Relaxed crystal structures

Sr4ScO5 (P-3m1), relaxed in r2SCAN:
{"group": "P-3m1", "cell": {"a": 3.482, "c": 14.774}, "sites": [["Sr", "2d", "1/3", "2/3", 0.1864], ["Sr", "2d", "1/3", "2/3", 0.6054], ["Sc", "1a", 0, 0, 0], ["O", "1b", 0, 0, 0.5], ["O", "2c", 0, 0, 0.2883], ["O", "2d", "1/3", "2/3", 0.925]]}

Sr4ScO5 (P-1), relaxed in r2SCAN:
{"group": "P-1", "cell": {"a": 6.118, "b": 9.317, "c": 6.135, "alpha": 102.39, "beta": 100.08, "gamma": 109.26}, "sites": [["Sc", "2i", 0.1943, 0.1966, 0.0992], ["Sr", "2i", 0.5996, 0.5991, 0.299], ["Sr", "2i", 0.2013, 0.7026, 0.6004], ["Sr", "2i", 0.5973, 0.0974, 0.8021], ["Sr", "1b", 0, 0, 0.5], ["Sr", "1c", 0, 0.5, 0], ["O", "2i", 0.1691, 0.955, 0.8732], ["O", "2i", 0.5553, 0.3291, 0.0564], ["O", "2i", 0.1938, 0.4201, 0.3208], ["O", "2i", 0.3814, 0.1554, 0.4135], ["O", "2i", 0.0159, 0.2447, 0.787]]}

Sr4ScO5 (P-3m1), relaxed in r2SCAN:
{"group": "P-3m1", "cell": {"a": 3.675, "c": 30.29}, "sites": [["Sc", "2d", "1/3", "2/3", 0.0421], ["O", "2d", "2/3", "1/3", 0.0322], ["O", "2d", "1/3", "2/3", 0.1053], ["Sr", "2d", "2/3", "1/3", 0.1445], ["O", "2c", 0, 0, 0.1981], ["Sr", "2d", "1/3", "2/3", 0.2426], ["O", "2d", "2/3", "1/3", 0.2962], ["Sr", "2c", 0, 0, 0.3406], ["O", "2d", "1/3", "2/3", 0.3943], ["Sr", "2d", "2/3", "1/3", 0.4391]]}

Sr4ScO5 (R-3m), relaxed in r2SCAN:
{"group": "R-3m", "cell": {"a": 3.603, "c": 177.657}, "sites": [["Sc", "6c", 0, 0, 0.3408], ["Sc", "6c", 0, 0, 0.1593], ["O", "6c", 0, 0, 0.6721], ["O", "6c", 0, 0, 0.3515], ["Sr", "6c", 0, 0, 0.6921], ["O", "6c", 0, 0, 0.0342], ["Sr", "6c", 0, 0, 0.3757], ["O", "6c", 0, 0, 0.7178], ["Sr", "6c", 0, 0, 0.0593], ["O", "6c", 0, 0, 0.4014], ["Sr", "6c", 0, 0, 0.7429], ["O", "6c", 0, 0, 0.085], ["Sr", "6c", 0, 0, 0.4264], ["O", "6c", 0, 0, 0.7685], ["Sr", "6c", 0, 0, 0.11], ["O", "6c", 0, 0, 0.4521], ["Sr", "6c", 0, 0, 0.7936], ["O", "6c", 0, 0, 0.1357], ["Sr", "6c", 0, 0, 0.4771], ["O", "6c", 0, 0, 0.8195]]}

Sr4ScO5 (I4/m), relaxed in r2SCAN:
{"group": "I4/m", "cell": {"a": 9.587, "c": 3.977}, "sites": [["Sc", "2a", 0, 0, 0], ["O", "2b", 0, 0, 0.5], ["O", "8h", 0.1971, 0.1109, 0], ["Sr", "8h", 0.0866, 0.2523, 0.5]]}

Sr4ScO5 (C2/m), relaxed in r2SCAN:
{"group": "C2/m", "cell": {"a": 21.276, "b": 3.965, "c": 9.109, "beta": 101.41}, "sites": [["Sc", "4i", 0.0977, 0, 0.0445], ["O", "4i", 0.0973, 0.5, 0.0484], ["O", "2a", 0, 0, 0], ["O", "4i", 0.2021, 0, 0.0956], ["O", "4i", 0.0988, 0, 0.8068], ["O", "4i", 0.0988, 0, 0.2861], ["O", "2d", 0, 0.5, 0.5], ["Sr", "4i", 0.0002, 0.5, 0.8073], ["Sr", "4i", 0.182, 0.5, 0.887], ["Sr", "4i", 0.1797, 0.5, 0.2822], ["Sr", "4i", 0.0805, 0, 0.5378]]}

Sr4ScO5 (P-3m1), relaxed in r2SCAN:
{"group": "P-3m1", "cell": {"a": 3.663, "c": 121.812}, "sites": [["Sr", "1a", 0, 0, 0], ["O", "2d", "1/3", "2/3", 0.0122], ["Sr", "2d", "2/3", "1/3", 0.0244], ["O", "2c", 0, 0, 0.0366], ["Sr", "2d", "1/3", "2/3", 0.0488], ["O", "2d", "2/3", "1/3", 0.061], ["Sr", "2c", 0, 0, 0.0732], ["O", "2d", "1/3", "2/3", 0.084], ["Sc", "2d", "1/3", "2/3", 0.0993], ["O", "2c", 0, 0, 0.1023], ["O", "2d", "1/3", "2/3", 0.1182], ["Sc", "2c", 0, 0, 0.1212], ["O", "2c", 0, 0, 0.1365], ["Sr", "2d", "1/3", "2/3", 0.1473], ["O", "2d", "2/3", "1/3", 0.1595], ["Sr", "2c", 0, 0, 0.1717], ["O", "2d", "1/3", "2/3", 0.1839], ["Sr", "2d", "2/3", "1/3", 0.1961], ["O", "2c", 0, 0, 0.2083], ["Sr", "2d", "1/3", "2/3", 0.2205], ["O", "2d", "2/3", "1/3", 0.2327], ["Sr", "2c", 0, 0, 0.2449], ["O", "2d", "1/3", "2/3", 0.2571], ["Sr", "2d", "2/3", "1/3", 0.2693], ["O", "2c", 0, 0, 0.2815], ["Sr", "2d", "1/3", "2/3", 0.2937], ["O", "2d", "2/3", "1/3", 0.3045], ["Sc", "2d", "2/3", "1/3", 0.3199], ["O", "2d", "1/3", "2/3", 0.3229], ["O", "2d", "2/3", "1/3", 0.3389], ["Sc", "2d", "1/3", "2/3", 0.3413], ["O", "2d", "1/3", "2/3", 0.357], ["Sr", "2d", "2/3", "1/3", 0.3668], ["O", "2c", 0, 0, 0.3802], ["Sr", "2d", "1/3", "2/3", 0.3913], ["O", "2d", "2/3", "1/3", 0.4046], ["Sr", "2c", 0, 0, 0.4157], ["O", "2d", "1/3", "2/3", 0.4291], ["Sr", "2d", "2/3", "1/3", 0.4403], ["Sr", "2d", "1/3", "2/3", 0.4707], ["Sr", "1b", 0, 0, 0.5]]}

Sr4ScHO5 (R-3m), relaxed in r2SCAN:
{"group": "R-3m", "cell": {"a": 3.674, "c": 91.16}, "sites": [["Sc", "6c", 0, 0, 0.3479], ["O", "6c", 0, 0, 0.6773], ["O", "6c", 0, 0, 0.3684], ["Sr", "6c", 0, 0, 0.7161], ["O", "6c", 0, 0, 0.0657], ["Sr", "6c", 0, 0, 0.4153], ["O", "6c", 0, 0, 0.7649], ["Sr", "6c", 0, 0, 0.1145], ["O", "6c", 0, 0, 0.4641], ["Sr", "6c", 0, 0, 0.8136], ["H", "6c", 0, 0, 0.1583]]}

Sr4ScHO5 (I-4), relaxed in r2SCAN:
{"group": "I-4", "cell": {"a": 9.513, "c": 3.968}, "sites": [["Sc", "2a", 0, 0, 0], ["O", "2b", 0, 0, 0.5], ["O", "8g", 0.1997, 0.1088, 0.0093], ["Sr", "8g", 0.0829, 0.2554, 0.4882], ["H", "2c", 0, 0.5, 0.25]]}
